Relaxed structures from a DFT study of CH2C(C)CHC adsorbed on Ru(0001)

They can include metastable forms and reference structures, such as a clean host or a free molecule. Learned potentials proposed many of the starting structures, and made any amorphous part.

A slab (C5H3Ru64), relaxed in rev-vdW-DF2 with the first 32 atoms held:
72
Lattice="10.8425 0 0 -5.4212 9.3898 0 0 0 22.5" pbc="T T F"
Ru 0 1.565 6
Ru 2.711 1.565 6
Ru 5.421 1.565 6
Ru 8.132 1.565 6
Ru -1.355 3.912 6
Ru 1.355 3.912 6
Ru 4.066 3.912 6
Ru 6.777 3.912 6
Ru -2.711 6.26 6
Ru 0 6.26 6
Ru 2.711 6.26 6
Ru 5.421 6.26 6
Ru -4.066 8.607 6
Ru -1.355 8.607 6
Ru 1.355 8.607 6
Ru 4.066 8.607 6
Ru 1.355 0.783 8.138
Ru 4.066 0.783 8.138
Ru 6.777 0.783 8.138
Ru 9.487 0.783 8.138
Ru 0 3.13 8.138
Ru 2.711 3.13 8.138
Ru 5.421 3.13 8.138
Ru 8.132 3.13 8.138
Ru -1.355 5.477 8.138
Ru 1.355 5.477 8.138
Ru 4.066 5.477 8.138
Ru 6.777 5.477 8.138
Ru -2.711 7.825 8.138
Ru 0 7.825 8.138
Ru 2.711 7.825 8.138
Ru 5.421 7.825 8.138
Ru -1.338 3.912 10.244
Ru -2.699 6.266 10.244
Ru 0.029 6.274 10.231
Ru -0.006 1.576 10.282
Ru 2.71 1.559 10.27
Ru 5.423 1.56 10.268
Ru 8.137 1.562 10.279
Ru 1.35 3.907 10.275
Ru 4.07 3.911 10.276
Ru 6.782 3.901 10.283
Ru 2.73 6.259 10.271
Ru 5.424 6.261 10.275
Ru -4.05 8.594 10.279
Ru -1.363 8.6 10.27
Ru 1.366 8.613 10.273
Ru 4.066 8.6 10.272
Ru 9.493 0.73 12.328
Ru 1.351 0.782 12.336
Ru 4.046 0.761 12.334
Ru 6.764 0.752 12.326
Ru 2.68 3.122 12.335
Ru 5.359 3.111 12.329
Ru 1.392 5.502 12.324
Ru 4.06 5.47 12.332
Ru 0.029 7.834 12.32
Ru 2.707 7.819 12.328
Ru 5.395 7.841 12.33
Ru 0.018 3.103 12.438
Ru 6.726 5.428 12.384
Ru -1.29 5.539 12.365
Ru -2.726 7.862 12.449
Ru 8.031 3.052 12.464
C -1.329 3.999 13.627
C -2.67 6.263 13.652
C 8.314 3.98 14.451
C 7.591 5.275 14.497
C 7.731 2.707 14.704
H 8.383 1.875 14.975
H 6.71 2.655 15.091
H 6.863 5.48 15.287

A slab (C5H3Ru64), relaxed in rev-vdW-DF2 with the first 32 atoms held:
72
Lattice="10.8425 0 0 -5.4212 9.3898 0 0 0 22.5" pbc="T T F"
Ru 0 1.565 6
Ru 2.711 1.565 6
Ru 5.421 1.565 6
Ru 8.132 1.565 6
Ru -1.355 3.912 6
Ru 1.355 3.912 6
Ru 4.066 3.912 6
Ru 6.777 3.912 6
Ru -2.711 6.26 6
Ru 0 6.26 6
Ru 2.711 6.26 6
Ru 5.421 6.26 6
Ru -4.066 8.607 6
Ru -1.355 8.607 6
Ru 1.355 8.607 6
Ru 4.066 8.607 6
Ru 1.355 0.783 8.138
Ru 4.066 0.783 8.138
Ru 6.777 0.783 8.138
Ru 9.487 0.783 8.138
Ru 0 3.13 8.138
Ru 2.711 3.13 8.138
Ru 5.421 3.13 8.138
Ru 8.132 3.13 8.138
Ru -1.355 5.477 8.138
Ru 1.355 5.477 8.138
Ru 4.066 5.477 8.138
Ru 6.777 5.477 8.138
Ru -2.711 7.825 8.138
Ru 0 7.825 8.138
Ru 2.711 7.825 8.138
Ru 5.421 7.825 8.138
Ru 2.712 1.571 10.246
Ru -1.357 3.903 10.243
Ru 1.339 3.913 10.238
Ru 4.098 3.917 10.232
Ru 6.793 3.908 10.242
Ru 0.022 1.568 10.294
Ru 5.42 1.57 10.283
Ru 8.136 1.57 10.284
Ru -2.705 6.25 10.276
Ru 0.002 6.258 10.271
Ru 2.713 6.252 10.265
Ru 5.426 6.259 10.273
Ru -4.061 8.601 10.261
Ru -1.36 8.593 10.251
Ru 1.355 8.601 10.266
Ru 4.076 8.603 10.262
Ru 6.804 0.76 12.336
Ru 9.434 0.768 12.332
Ru 8.133 3.118 12.326
Ru -1.342 5.455 12.325
Ru 1.355 5.517 12.331
Ru 4.056 5.5 12.326
Ru 6.764 5.456 12.326
Ru -2.703 7.764 12.316
Ru -0.008 7.828 12.324
Ru 2.708 7.824 12.321
Ru 5.415 7.798 12.325
Ru 4.058 0.729 12.392
Ru 0.026 3.12 12.436
Ru 5.405 3.107 12.435
Ru 2.731 3.261 12.433
Ru 1.311 0.672 12.506
C 1.429 2.426 13.698
C 4.044 2.381 13.718
C 1.995 1.342 14.48
C 3.482 1.354 14.52
C 1.157 0.218 14.73
H 0.12 0.391 15.023
H -3.816 8.682 15.102
H 4.025 0.797 15.29
